Relaxed surfaces of Pt3Ge2 (Pnma)

Miller indices refer to the conventional cell with roughly a = 12.2 Å, b = 7.5 Å, c = 6.9 Å. A slab's termination, or an adsorbate's site, needn't be the most stable one. Unless it was free, the lattice is the bulk crystal's, which may come from another functional.

A (001) slab (32 Ge and 48 Pt atoms), relaxed in r2SCAN:
80
Lattice="7.5756 0 0 0 12.3036 0 0 0 29.7815" pbc="T T F"
Ge 0.001 3.079 7.182
Ge 3.787 3.079 7.182
Pt 1.894 2.715 8.778
Pt 5.682 3.439 8.781
Pt 4.179 1.156 8.947
Pt 7.185 1.156 8.947
Pt 0.389 5 8.949
Pt 3.399 5 8.949
Ge 1.894 0.168 9.013
Ge 5.682 5.987 9.016
Ge 1.894 6.368 10.42
Ge 5.682 12.089 10.419
Ge 0.002 3.077 10.582
Ge 3.785 3.077 10.582
Pt 4.25 7.284 10.584
Pt 7.113 7.284 10.584
Pt 0.463 11.174 10.581
Pt 3.325 11.174 10.581
Pt 1.894 8.845 10.676
Pt 5.682 9.612 10.669
Pt 1.894 2.633 12.238
Pt 5.682 3.516 12.229
Ge 3.791 9.231 12.231
Ge 7.572 9.231 12.231
Ge 1.894 0.083 12.294
Pt 4.261 1.108 12.298
Pt 7.102 1.108 12.298
Pt 0.473 5.044 12.297
Pt 3.315 5.044 12.297
Ge 5.682 6.068 12.294
Ge 3.79 3.077 14.001
Ge 7.573 3.077 14.001
Ge 1.894 6.243 14.029
Pt 4.242 7.273 14.005
Pt 7.121 7.273 14.005
Pt 0.455 11.18 14.006
Pt 3.333 11.18 14.006
Ge 5.682 12.211 14.028
Pt 1.894 8.795 14.093
Pt 5.682 9.658 14.093
Pt 1.894 2.645 15.688
Pt 5.682 3.508 15.689
Ge 1.894 0.093 15.754
Pt 4.243 1.123 15.775
Pt 7.12 1.123 15.775
Pt 0.454 5.03 15.777
Pt 3.333 5.03 15.777
Ge 5.682 6.061 15.753
Ge 0.002 9.226 15.78
Ge 3.786 9.226 15.78
Ge 1.894 6.235 17.487
Pt 4.26 7.26 17.484
Pt 7.103 7.26 17.484
Pt 5.682 9.67 17.544
Pt 0.473 11.196 17.483
Pt 3.314 11.196 17.483
Ge 5.682 12.221 17.488
Ge 0.004 3.073 17.55
Ge 3.784 3.073 17.55
Pt 1.894 8.787 17.552
Pt 1.894 2.692 19.112
Pt 5.682 3.459 19.105
Pt 4.251 1.129 19.2
Pt 7.112 1.129 19.2
Pt 0.462 5.019 19.198
Pt 3.326 5.019 19.198
Ge 3.79 9.227 19.2
Ge 7.573 9.227 19.2
Ge 1.894 0.215 19.363
Ge 5.682 5.935 19.362
Ge 1.894 6.317 20.766
Pt 4.177 7.303 20.832
Pt 7.187 7.303 20.832
Pt 0.391 11.148 20.834
Pt 3.397 11.148 20.834
Ge 5.682 12.135 20.769
Pt 1.894 8.864 21.001
Pt 5.682 9.589 21.003
Ge -0.001 9.225 22.6
Ge 3.789 9.225 22.6

A (230) slab (80 Ge and 120 Pt atoms), relaxed in r2SCAN:
200
Lattice="6.9127 0 0 0 39.8994 0 0 0 25.5951" pbc="T T F"
Ge 0.815 0.814 7.284
Ge 2.641 20.763 7.284
Ge 6.081 5.535 7.442
Ge 4.288 25.485 7.442
Ge 0.92 9.094 7.591
Ge 2.537 29.044 7.591
Ge 4.294 9.279 7.658
Ge 6.075 29.229 7.658
Ge 4.373 12.614 7.93
Pt 2.818 14.687 7.928
Ge 5.996 32.564 7.93
Pt 0.638 34.636 7.928
Pt 5.919 14.823 7.984
Pt 1.24 18.812 8.023
Pt 4.45 34.773 7.984
Pt 2.217 38.761 8.023
Pt 5.628 1.672 8.069
Ge 0.864 12.967 8.144
Pt 4.049 18.909 8.089
Pt 4.741 21.622 8.069
Ge 2.593 32.917 8.144
Pt 6.32 38.859 8.089
Pt 2.827 1.701 8.171
Pt 0.785 3.739 8.243
Pt 4.271 4.084 8.203
Pt 0.629 21.651 8.171
Pt 2.672 23.689 8.243
Pt 6.098 24.034 8.203
Pt 6.171 10.783 8.348
Pt 4.198 30.732 8.348
Pt 2.471 10.863 8.373
Ge 0.951 16.371 8.429
Pt 0.985 30.813 8.373
Ge 2.506 36.32 8.429
Pt 0.99 6.793 8.489
Pt 4.237 6.898 8.503
Pt 2.466 26.743 8.489
Pt 6.132 26.848 8.503
Ge 4.274 16.545 8.561
Ge 6.095 36.494 8.561
Ge 6.133 19.753 9.097
Ge 4.236 39.703 9.097
Ge 5.945 3.337 9.88
Ge 2.574 3.46 9.907
Ge 4.424 23.287 9.88
Ge 0.882 23.41 9.907
Pt 5.961 13.028 10.02
Pt 4.408 32.978 10.02
Pt 0.834 9.121 10.147
Pt 2.703 13.081 10.057
Pt 2.622 29.07 10.147
Pt 0.754 33.03 10.057
Pt 4.312 9.137 10.161
Pt 6.057 29.087 10.161
Ge 6.031 7.08 10.293
Ge 4.338 27.029 10.293
Ge 2.578 7.069 10.511
Pt 2.521 15.849 10.479
Pt 6.213 15.805 10.523
Ge 0.878 27.018 10.511
Pt 0.935 35.799 10.479
Pt 4.156 35.755 10.523
Pt 4.361 18.21 10.623
Pt 0.899 18.274 10.593
Pt 2.557 38.224 10.593
Pt 6.009 38.16 10.623
Pt 0.79 5.136 10.751
Pt 4.315 5.182 10.823
Pt 2.666 25.085 10.751
Pt 6.054 25.132 10.823
Pt 5.711 1.02 10.948
Ge 2.578 10.754 10.947
Pt 4.658 20.969 10.948
Ge 0.879 30.704 10.947
Pt 2.806 1.06 10.982
Ge 6.042 10.725 11.018
Pt 0.651 21.009 10.982
Ge 4.327 30.675 11.018
Ge 0.865 14.09 11.615
Ge 2.591 34.04 11.615
Ge 4.361 14.371 11.68
Ge 6.009 34.321 11.68
Pt 0.741 7.427 12.338
Ge 2.605 17.668 12.265
Ge 6.114 17.664 12.283
Pt 2.716 27.376 12.338
Ge 0.851 37.618 12.265
Ge 4.255 37.614 12.283
Pt 2.534 3.424 12.41
Pt 6.024 3.386 12.383
Pt 4.412 7.453 12.383
Pt 4.345 23.335 12.383
Pt 0.923 23.374 12.41
Pt 5.957 27.402 12.383
Ge 0.807 1.283 12.514
Ge 2.649 21.233 12.514
Pt 0.936 10.199 12.837
Pt 4.227 10.173 12.818
Pt 2.686 12.591 12.777
Pt 5.976 12.565 12.758
Pt 2.52 30.149 12.837
Pt 6.143 30.123 12.818
Pt 0.77 32.54 12.777
Pt 4.393 32.515 12.758
Ge 4.263 1.531 13.081
Ge 6.106 21.481 13.081
Pt 2.501 15.311 13.212
Pt 4.379 19.34 13.185
Pt 0.889 19.378 13.212
Pt 0.956 35.261 13.212
Pt 2.568 39.328 13.212
Pt 5.99 39.29 13.185
Ge 0.799 5.1 13.312
Ge 4.307 5.096 13.33
Pt 6.172 15.337 13.257
Ge 2.658 25.049 13.312
Ge 6.062 25.046 13.33
Pt 4.197 35.287 13.257
Ge 2.552 8.393 13.915
Ge 0.904 28.343 13.915
Ge 6.047 8.674 13.98
Ge 4.322 28.624 13.98
Pt 2.255 1.795 14.647
Pt 6.262 1.755 14.613
Ge 0.87 12.039 14.577
Ge 4.335 12.01 14.648
Pt 1.201 21.744 14.647
Pt 4.107 21.704 14.613
Ge 2.586 31.988 14.577
Ge 6.034 31.959 14.648
Pt 2.598 17.582 14.772
Pt 6.122 17.628 14.844
Pt 0.859 37.532 14.772
Pt 4.247 37.578 14.844
Pt 6.014 4.49 15.002
Pt 2.552 4.554 14.972
Pt 4.355 24.44 15.002
Pt 0.904 24.503 14.972
Pt 4.392 6.915 15.116
Pt 0.699 6.959 15.072
Ge 4.334 15.695 15.084
Pt 2.757 26.908 15.072
Pt 5.977 26.865 15.116
Ge 6.035 35.645 15.084
Ge 0.881 15.684 15.302
Ge 2.575 35.634 15.302
Pt 2.6 13.627 15.434
Pt 6.078 13.643 15.448
Pt 0.856 33.577 15.434
Pt 4.291 33.593 15.448
Pt 4.21 9.683 15.538
Pt 6.159 29.633 15.538
Pt 0.951 9.736 15.575
Pt 2.505 29.685 15.575
Ge 4.338 19.304 15.689
Ge 0.968 19.427 15.715
Ge 6.031 39.253 15.689
Ge 2.489 39.377 15.715
Ge 0.779 3.011 16.498
Ge 2.677 22.961 16.498
Ge 2.639 6.219 17.034
Ge 0.817 26.169 17.034
Pt 2.676 15.866 17.092
Pt 5.922 15.971 17.106
Pt 0.78 35.816 17.092
Pt 4.447 35.921 17.106
Ge 5.962 6.393 17.166
Pt 4.441 11.901 17.222
Pt 0.742 11.981 17.247
Ge 4.407 26.343 17.166
Pt 2.714 31.931 17.247
Pt 5.928 31.851 17.222
Pt 6.284 1.113 17.424
Pt 2.642 18.68 17.392
Pt 6.128 19.025 17.352
Pt 4.085 21.063 17.424
Pt 0.815 38.63 17.392
Pt 4.241 38.974 17.352
Pt 2.172 1.142 17.526
Pt 2.864 3.855 17.506
Ge 6.049 9.797 17.451
Pt 1.284 21.092 17.526
Pt 0.592 23.805 17.506
Ge 4.32 29.746 17.451
Pt 5.673 3.952 17.572
Pt 0.994 7.941 17.611
Pt 4.696 23.902 17.572
Pt 2.462 27.891 17.611
Pt 4.094 8.077 17.667
Ge 2.54 10.15 17.665
Pt 6.275 28.027 17.667
Ge 0.916 30.099 17.665
Ge 2.619 13.485 17.937
Ge 0.838 33.434 17.937
Ge 5.993 13.67 18.004
Ge 4.376 33.62 18.004
Ge 0.831 17.229 18.153
Ge 2.625 37.178 18.153
Ge 4.272 2.001 18.311
Ge 6.097 21.95 18.311

A (213) slab (80 Ge and 120 Pt atoms), relaxed in r2SCAN with the first 82 atoms held:
200
Lattice="16.0173 0 0 2.2849 19.3835 0 0 0 26.0907" pbc="T T F"
Pt 11.225 7.543 10.978
Pt 16.528 18.536 10.962
Ge 13.909 1.66 11.245
Ge 6.067 1.778 11.172
Pt 6.987 9.604 11.216
Ge 9.874 1.847 11.292
Pt 6.973 6.787 11.25
Ge 3.079 11.59 11.261
Pt 15.308 13.214 11.27
Pt 5.748 4.284 11.485
Pt 11.078 15.285 11.461
Pt 15.467 16.013 11.539
Pt 1.494 6.323 11.734
Ge 2.861 17.884 11.709
Pt 1.501 3.514 11.806
Ge 13.629 8.329 11.786
Pt 9.851 9.976 11.774
Ge 10.75 17.8 11.761
Ge 6.69 17.97 11.818
Pt 11.859 0.277 11.934
Pt 0.248 1.016 12.007
Pt 5.62 12.024 12.008
Pt 10.026 12.763 12.081
Pt 12.035 3.064 12.241
Ge 8.256 4.71 12.229
Pt 4.367 9.525 12.209
Ge 17.48 14.453 12.197
Pt 4.374 6.716 12.281
Ge 5.292 14.539 12.307
Ge 13.42 14.623 12.254
Pt 16.137 8.756 12.53
Pt 8.703 16.41 12.476
Pt 13.092 17.138 12.554
Ge 12.012 11.193 12.723
Pt 8.862 19.209 12.745
Ge 2.788 1.45 12.755
Pt 14.899 3.436 12.799
Pt 14.912 6.252 12.765
Ge 15.818 11.261 12.844
Ge 7.976 11.379 12.771
Pt 10.661 5.497 13.037
Pt 7.642 13.887 13.053
Ge 2.484 8.122 13.247
Pt 9.441 0.174 13.346
Ge 10.326 8.004 13.32
Pt 3.39 13.131 13.326
Pt 3.404 15.948 13.292
Ge 15.514 17.934 13.336
Ge 6.291 8.191 13.368
Pt 5.21 2.246 13.537
Pt 9.599 2.974 13.614
Pt 2.165 10.628 13.561
Ge 4.882 4.76 13.837
Ge 13.01 4.845 13.784
Pt 13.929 12.667 13.81
Pt 6.268 16.32 13.849
Ge 0.823 4.93 13.893
Pt 13.935 9.858 13.882
Ge 10.046 14.673 13.862
Pt 8.276 6.621 14.01
Pt 12.682 7.36 14.083
Pt 18.054 18.368 14.083
Pt 6.443 19.107 14.156
Ge 11.612 1.413 14.273
Ge 7.552 1.584 14.329
Pt 8.452 9.408 14.317
Ge 4.673 11.054 14.304
Pt 16.802 15.869 14.284
Ge 15.441 1.499 14.382
Pt 16.808 13.06 14.356
Pt 2.835 3.37 14.552
Pt 7.224 4.098 14.629
Pt 12.554 15.1 14.605
Pt 2.994 6.17 14.82
Ge 15.223 7.794 14.83
Pt 11.329 12.596 14.84
Ge 8.429 17.537 14.798
Ge 4.393 17.723 14.846
Pt 11.316 9.78 14.874
Ge 12.235 17.605 14.919
Pt 1.774 0.847 15.129
Pt 7.078 11.841 15.113
Ge 12.891 18.092 7.09
Pt 6.825 0.67 7.666
Pt 2.397 2.683 7.723
Pt 6.654 3.405 7.695
Ge 4.686 1.982 7.925
Ge 8.751 2.177 7.882
Ge 1.94 5.126 7.918
Pt 1.312 0.181 8.077
Ge 2.014 11.429 8.137
Pt 3.453 16.816 8.115
Pt 15.121 18.769 8.13
Ge 12.464 1.822 8.35
Pt 13.995 16.228 8.349
Ge 5.495 18.03 8.407
Ge 17.472 18.198 8.377
Pt 15.944 3.734 8.526
Pt 4.347 4.618 8.499
Ge 9.197 17.828 8.589
Pt 14.086 13.52 8.707
Pt 9.677 15.407 8.744
Pt 10.356 0.493 8.908
Pt 14.839 1.277 8.927
Pt 16.078 6.504 8.865
Ge 11.975 14.785 8.923
Pt 8.515 12.971 8.952
Ge 3.813 14.639 9.039
Ge 15.975 15.025 9.05
Pt 8.566 10.231 9.092
Pt 4.197 12.188 9.134
Pt 10.595 3.231 9.214
Ge 6.664 5.29 9.231
Pt 3.023 6.927 9.265
Pt 11.61 17.373 9.257
Pt 3.118 9.678 9.543
Ge 6.501 11.561 9.512
Pt 4.97 0.019 9.608
Pt 14.733 8.846 9.625
Ge 14.324 11.289 9.583
Pt 13.434 3.653 9.685
Ge 10.426 11.673 9.662
Pt 7.264 16.634 9.656
Ge 1.159 1.968 9.753
Pt 1.698 13.341 9.836
Pt 6.091 14.12 9.937
Pt 9.166 5.637 10.016
Pt 13.626 6.451 10.017
Ge 8.951 8.097 10.127
Ge 5.048 8.173 10.094
Ge 1.086 8.352 10.1
Pt 7.927 0.289 10.207
Pt 17.868 16.108 10.206
Ge 14.035 17.833 10.215
Pt 8 3.129 10.251
Pt 16.659 10.859 10.392
Pt 3.726 2.398 10.526
Ge 11.573 5.117 10.502
Pt 12.317 10.052 10.501
Ge 15.468 4.869 10.662
Pt 12.376 12.847 10.692
Ge 8.458 14.616 10.733
Pt 4.718 16.473 10.737
Ge 3.403 4.919 10.791
Pt 4.794 19.287 10.784
Pt 13.484 0.107 15.307
Pt 13.605 2.938 15.359
Ge 9.802 4.818 15.35
Pt 5.92 6.524 15.412
Ge 14.879 14.561 15.441
Ge 2.721 14.513 15.457
Pt 5.98 9.325 15.589
Ge 6.643 14.245 15.57
Pt 14.602 17.007 15.555
Pt 1.606 8.513 15.686
Ge 4.205 1.598 15.863
Pt 0.447 3.245 15.94
Ge 9.364 11.288 15.941
Pt 10.324 16.216 15.899
Pt 4.55 12.943 15.959
Pt 9.083 13.75 16.029
Pt 10.389 18.999 15.991
Pt 12.187 5.288 16.15
Ge 13.146 11.038 16.1
Ge 17.202 11.102 16.055
Pt 16.61 6.024 16.245
Pt 3.484 10.483 16.337
Pt 4.745 15.692 16.325
Ge 17.113 17.365 16.317
Pt 10.918 0.046 16.354
Pt 11.061 2.813 16.422
Ge 7.874 7.699 16.423
Pt 15.132 12.394 16.416
Ge 3.964 8.058 16.478
Ge 11.801 7.809 16.605
Pt 15.186 9.668 16.569
Pt 6.665 1.983 16.824
Ge 11.519 14.161 16.849
Pt 7.674 16.145 16.817
Ge 14.487 4.745 17.028
Pt 14.11 7.172 16.972
Pt 9.736 9.146 16.987
Pt 7.768 18.898 16.956
Ge 2.293 4.344 17.139
Pt 3.383 18.048 17.106
Ge 6.297 4.57 17.189
Pt 9.769 6.403 17.181
Ge 9.103 1.55 17.265
Pt 8.605 3.963 17.334
Pt 4.189 5.832 17.387
Ge 12.743 1.255 17.597
Ge 5.746 17.517 17.643
Ge 0.773 1.22 17.72
Pt 4.28 3.118 17.779
Pt 3.098 0.584 17.948
Pt 17.035 19.231 17.869
Pt 14.726 2.576 17.982
Ge 16.293 7.922 17.966
Ge 9.605 17.481 17.966
Ge 5.36 1.183 18.943

A (121) slab (64 Ge and 96 Pt atoms), relaxed in r2SCAN:
160
Lattice="14.1125 0 0 -6.7721 14.2363 0 0 0 27.8388" pbc="T T F"
Ge 7.627 10.762 7.235
Pt 2.667 7.182 7.71
Ge 4.966 8.183 7.841
Ge 1.451 1.102 7.928
Ge 0.612 8.414 7.87
Ge 3.34 4.785 8.048
Pt 5.114 10.662 8
Pt 5.718 4.105 8.184
Pt 8.716 8.77 8.191
Pt -5.853 12.966 8.303
Ge 4.865 0.266 8.441
Pt 3.489 2.304 8.621
Ge 7.625 2.55 8.593
Pt 6.834 6.784 8.622
Ge -3.274 9.867 8.582
Ge 9.38 6.072 8.667
Pt -2.983 12.351 8.935
Ge 5.805 12.97 8.859
Pt 7.185 0.197 9.048
Pt -2.24 5.348 9.001
Pt 0.707 10.534 8.966
Pt 0.282 6.325 9.056
Ge -0.312 3.718 9.434
Pt 9.676 3.676 9.422
Pt -1.396 8.523 9.363
Ge 3.06 10.923 9.359
Pt -0.534 1.256 9.467
Pt 3.302 13.463 9.52
Ge 11.087 1.594 9.729
Pt 4.167 6.507 9.768
Pt 7.212 10.82 9.767
Pt 2.002 4.567 10.102
Pt 2.245 0.371 10.267
Pt 5.725 2.372 10.422
Ge 5.981 4.978 10.395
Pt 10.17 7.828 10.408
Pt 5.02 9.241 10.358
Ge 7.524 8.375 10.468
Ge -4.827 12.039 10.451
Pt -0.824 12.368 10.506
Pt 8.586 1.647 10.972
Pt 8.203 5.937 10.987
Ge -2.008 6.421 11.109
Pt -2.835 10.446 11.053
Ge 1.414 13.331 11.098
Ge 3.235 2.583 11.17
Pt 2.297 9.145 11.153
Ge -0.178 9.893 11.151
Pt 5.385 13.744 11.249
Pt 11.86 3.648 11.251
Pt 0.142 7.461 11.748
Ge 0.287 0.429 11.817
Pt 0.515 2.936 11.797
Pt 3.4 11.772 11.829
Ge 5.914 11.225 11.894
Pt 4.404 0.435 11.967
Ge 9.386 3.85 11.986
Ge 4.139 7.574 11.993
Pt 3.99 4.947 12.073
Pt 8.494 10.318 12.173
Ge 1.435 5.365 12.49
Ge 6.571 1.594 12.609
Pt 6.764 4.157 12.639
Pt -4.636 13.113 12.708
Pt 10.62 1.677 12.78
Pt 6.317 8.738 12.783
Ge -3.74 8.793 12.766
Ge -2.092 12.263 12.767
Pt 10.2 6.253 12.865
Pt 0.568 11.704 12.866
Pt -1.11 5.448 13.263
Pt 8.419 0.123 13.449
Ge -1.319 2.828 13.434
Pt -1.465 9.828 13.381
Ge 7.625 6.571 13.505
Ge 2.47 10.09 13.48
Pt 6.697 12.985 13.618
Ge 4.133 13.484 13.642
Pt 2.571 3.205 13.657
Pt 2.27 7.562 13.657
Ge 3.208 0.753 14.196
Pt 0.643 1.251 14.221
Pt 5.071 6.675 14.182
Pt 4.77 11.031 14.182
Ge -0.285 7.665 14.334
Ge 4.87 4.146 14.358
Ge 8.659 11.408 14.405
Pt -1.078 14.113 14.389
Pt 8.806 4.409 14.458
Pt 8.451 8.789 14.576
Pt 6.772 2.532 14.973
Pt -2.86 7.983 14.974
Pt 11.976 1.124 15.13
Ge 9.432 1.973 15.072
Ge 11.081 5.444 15.073
Pt 1.023 5.498 15.056
Pt -3.28 12.56 15.059
Pt 0.577 10.08 15.2
Ge 0.77 12.642 15.23
Ge 5.906 8.871 15.348
Pt -1.154 3.918 15.666
Ge 3.202 6.662 15.846
Pt 3.35 9.29 15.766
Ge 1.427 3.011 15.945
Ge -2.046 10.386 15.853
Pt 2.936 13.801 15.872
Pt 3.941 2.464 16.01
Pt 6.826 11.301 16.041
Ge 7.054 13.807 16.022
Pt 7.199 6.775 16.09
Pt 1.956 0.492 16.59
Pt -4.519 10.589 16.588
Ge 5.927 0.906 16.741
Ge 7.519 4.344 16.688
Pt 5.043 5.091 16.686
Ge 9.349 7.815 16.73
Ge 4.106 11.653 16.669
Pt 10.176 3.791 16.785
Pt -0.862 8.3 16.852
Pt -1.246 12.589 16.867
Pt 8.164 1.868 17.333
Ge 12.168 2.198 17.388
Ge -0.183 5.862 17.371
Pt -2.829 6.408 17.431
Ge 1.359 9.258 17.444
Pt 1.616 11.864 17.417
Pt 2.32 4.996 17.481
Pt 5.095 13.866 17.572
Pt 5.339 9.67 17.736
Pt 0.129 3.416 18.072
Pt 3.174 7.73 18.07
Ge -3.746 12.642 18.109
Pt 4.038 0.774 18.319
Ge 7.652 10.519 18.405
Pt -2.336 10.561 18.417
Pt 7.875 12.98 18.372
Ge 4.28 3.314 18.48
Pt 8.736 5.713 18.475
Pt 7.058 7.911 18.783
Pt 9.581 8.888 18.838
Pt 0.155 14.039 18.791
Pt 10.324 1.886 18.904
Pt 6.634 3.703 18.873
Ge 1.535 1.267 18.98
Pt 0.506 7.452 19.217
Ge -2.04 8.165 19.172
Ge -0.284 11.686 19.246
Pt 3.851 11.932 19.217
Ge 10.615 4.369 19.257
Ge 2.476 13.97 19.398
Pt 13.193 1.27 19.536
Pt -1.376 5.466 19.648
Pt 1.623 10.131 19.655
Pt 2.227 3.574 19.838
Ge 4 9.452 19.791
Ge 5.89 13.134 19.91
Ge 6.729 5.822 19.969
Ge 2.374 6.054 19.998
Pt 4.673 7.055 20.129
Ge -0.287 3.474 20.604

A (021) slab (64 Ge and 96 Pt atoms), relaxed in r2SCAN:
160
Lattice="12.3036 0 0 0 15.7649 0 0 0 27.57" pbc="T T F"
Ge 9.689 0.748 7.29
Ge 12.046 3.465 7.476
Ge 6.224 11.847 7.535
Ge 2.927 15.646 7.526
Pt 4.95 14.016 7.585
Pt 9.617 3.127 7.659
Ge 3.171 7.944 7.797
Pt 8.701 11.804 7.789
Pt 11.605 15.33 8.096
Pt 1.236 1.655 8.161
Ge 6.017 5.786 8.221
Ge 9.311 9.416 8.18
Pt 4.914 9.804 8.208
Pt 7.275 7.926 8.268
Ge 0.035 12.98 8.271
Pt 7.596 1.253 8.409
Pt 3.591 5.593 8.378
Pt 2.429 13.4 8.564
Pt 4.843 1.084 8.789
Pt 1.14 9.04 8.846
Pt 7.274 3.843 8.923
Pt 11.196 10.95 8.855
Ge 12.247 6.856 9.015
Ge 2.887 10.904 9.056
Pt 9.002 14.65 9.05
Ge 6.515 14.879 9.125
Ge 3.102 2.92 9.219
Pt 1.074 4.643 9.293
Pt 9.742 7.103 9.269
Ge 9.435 4.603 9.706
Pt 7.192 10.628 9.725
Pt 11.305 2.674 9.808
Pt 4.913 12.449 9.792
Pt 2.633 0.238 10.123
Ge 0.137 0.481 10.169
Ge 5.924 8.489 10.157
Ge 9.285 12.242 10.161
Pt 3.447 8.58 10.29
Pt 4.985 4.148 10.352
Pt 7.197 6.201 10.493
Pt 11.218 13.935 10.52
Pt 1.042 12.033 10.552
Ge 6.287 2.01 10.69
Ge 2.958 6.037 10.711
Pt 9.616 9.756 10.827
Pt 8.81 2.195 10.883
Ge 12.168 9.834 10.91
Ge 3.075 13.674 11.076
Pt 11.229 5.75 11.168
Pt 7.288 13.584 11.165
Pt 5.095 15.464 11.276
Pt 1.069 7.655 11.361
Ge 9.249 15.441 11.473
Ge 0.161 3.577 11.692
Pt 2.627 3.679 11.692
Ge 9.198 7.36 11.785
Pt 3.42 11.211 11.755
Ge 6.008 11.378 11.772
Pt 11.176 1.24 12.244
Pt 4.998 7.21 12.153
Pt 7.243 9.136 12.194
Pt 1.081 15.025 12.202
Pt 8.813 4.851 12.315
Ge 3.076 1.182 12.406
Ge 6.195 4.99 12.438
Ge 12.177 12.878 12.641
Pt 9.63 13.061 12.636
Pt 7.272 0.858 12.795
Pt 5.016 2.774 12.903
Ge 2.983 8.86 12.855
Pt 11.165 8.737 12.954
Pt 1.072 10.644 13.097
Pt 2.655 6.351 13.288
Ge 0.072 6.509 13.339
Ge 9.24 10.563 13.254
Ge 6.07 14.407 13.305
Ge 9.209 2.498 13.374
Pt 3.462 14.571 13.458
Pt 11.17 4.321 13.74
Pt 1.105 2.373 13.755
Pt 5.018 10.233 13.83
Pt 7.257 12.181 13.815
Pt 9.614 15.748 14.112
Ge 6.224 8.045 14.231
Ge 3.057 12.056 14.196
Ge 12.222 0.147 14.265
Ge 3.089 3.991 14.315
Pt 8.807 8.203 14.282
Pt 7.224 3.91 14.473
Pt 5.013 5.817 14.616
Ge 9.135 5.694 14.715
Pt 11.168 11.78 14.667
Pt 1.12 13.696 14.775
Pt 3.478 1.493 14.934
Ge 6.025 1.676 14.929
Ge 0.043 9.564 15.132
Ge 9.228 13.372 15.164
Pt 2.661 9.703 15.255
Pt 5.024 13.314 15.326
Pt 1.091 5.418 15.376
Pt 11.149 7.344 15.417
Pt 7.233 15.293 15.368
Ge 12.159 3.176 15.798
Pt 9.572 3.343 15.815
Ge 3.046 7.194 15.785
Pt 8.779 10.875 15.878
Ge 6.313 10.977 15.878
Ge 3.097 14.878 16.097
Pt 7.22 6.899 16.209
Pt 11.247 14.855 16.294
Pt 1.136 0.97 16.405
Pt 5.077 8.804 16.402
Ge 9.227 0.88 16.493
Ge 6.017 4.72 16.66
Pt 3.464 4.798 16.743
Pt 2.659 12.359 16.687
Ge 9.11 8.517 16.859
Ge 0.135 12.544 16.88
Pt 5.067 0.619 17.05
Pt 7.194 2.521 17.018
Pt 1.045 8.353 17.076
Pt 11.137 10.406 17.218
Pt 9.599 5.974 17.28
Ge 3.134 2.312 17.409
Ge 12.075 6.065 17.413
Ge 6.289 14.073 17.401
Pt 8.784 14.316 17.447
Pt 11.065 2.105 17.778
Pt 1.041 3.926 17.845
Pt 5.153 11.88 17.762
Ge 3.283 9.951 17.864
Pt 3.59 7.451 18.301
Pt 7.226 9.911 18.277
Ge 9.254 11.634 18.351
Ge 0.363 15.44 18.445
Ge 9.039 3.65 18.514
Pt 2.85 15.669 18.519
Ge 6.096 7.698 18.555
Pt 1.122 10.711 18.647
Pt 5.044 3.604 18.715
Pt 7.291 5.514 18.724
Pt 10.995 13.47 18.781
Pt 8.581 1.154 19.006
Pt 9.743 8.961 19.192
Pt 1.444 13.301 19.16
Ge 6.187 1.574 19.299
Pt 1.124 6.628 19.302
Ge 12.169 8.768 19.349
Pt 11.066 4.75 19.362
Ge 3.159 5.138 19.39
Pt 7.387 12.899 19.409
Pt 5.453 14.989 19.474
Pt 2.549 2.75 19.78
Ge 9.323 6.61 19.773
Pt 3.465 11.427 19.911
Pt 11.102 0.538 19.985
Ge 0.072 2.707 20.035
Ge 9.078 14.673 20.044
Ge 5.894 11.089 20.094
Ge 3.537 13.806 20.28
